Relaxed crystal structures

MgPd2Zn (I4/mmm), relaxed in r2SCAN:
{"group": "I4/mmm", "cell": {"a": 4.159, "c": 6.784}, "sites": [["Mg", "2a", 0, 0, 0], ["Pd", "4d", 0, 0.5, 0.25], ["Zn", "2b", 0, 0, 0.5]]}

CaPd2Zn (I4/mmm), relaxed in r2SCAN:
{"group": "I4/mmm", "cell": {"a": 4.346, "c": 7.265}, "sites": [["Ca", "2a", 0, 0, 0], ["Pd", "4d", 0, 0.5, 0.25], ["Zn", "2b", 0, 0, 0.5]]}

Pd2CuSn (I4/mmm), relaxed in r2SCAN:
{"group": "I4/mmm", "cell": {"a": 4.451, "c": 6.209}, "sites": [["Cu", "2a", 0, 0, 0], ["Pd", "4d", 0, 0.5, 0.25], ["Sn", "2b", 0, 0, 0.5]]}

MgPd2In (Fm-3m), relaxed in PBEsol:
{"group": "Fm-3m", "cell": {"a": 6.391}, "sites": [["Mg", "4a", 0, 0, 0], ["Pd", "8c", 0.25, 0.25, 0.25], ["In", "4b", 0.5, 0.5, 0.5]]}

NaPd2Sb (Fm-3m), relaxed in PBEsol:
{"group": "Fm-3m", "cell": {"a": 6.474}, "sites": [["Na", "4a", 0, 0, 0], ["Pd", "8c", 0.25, 0.25, 0.25], ["Sb", "4b", 0.5, 0.5, 0.5]]}
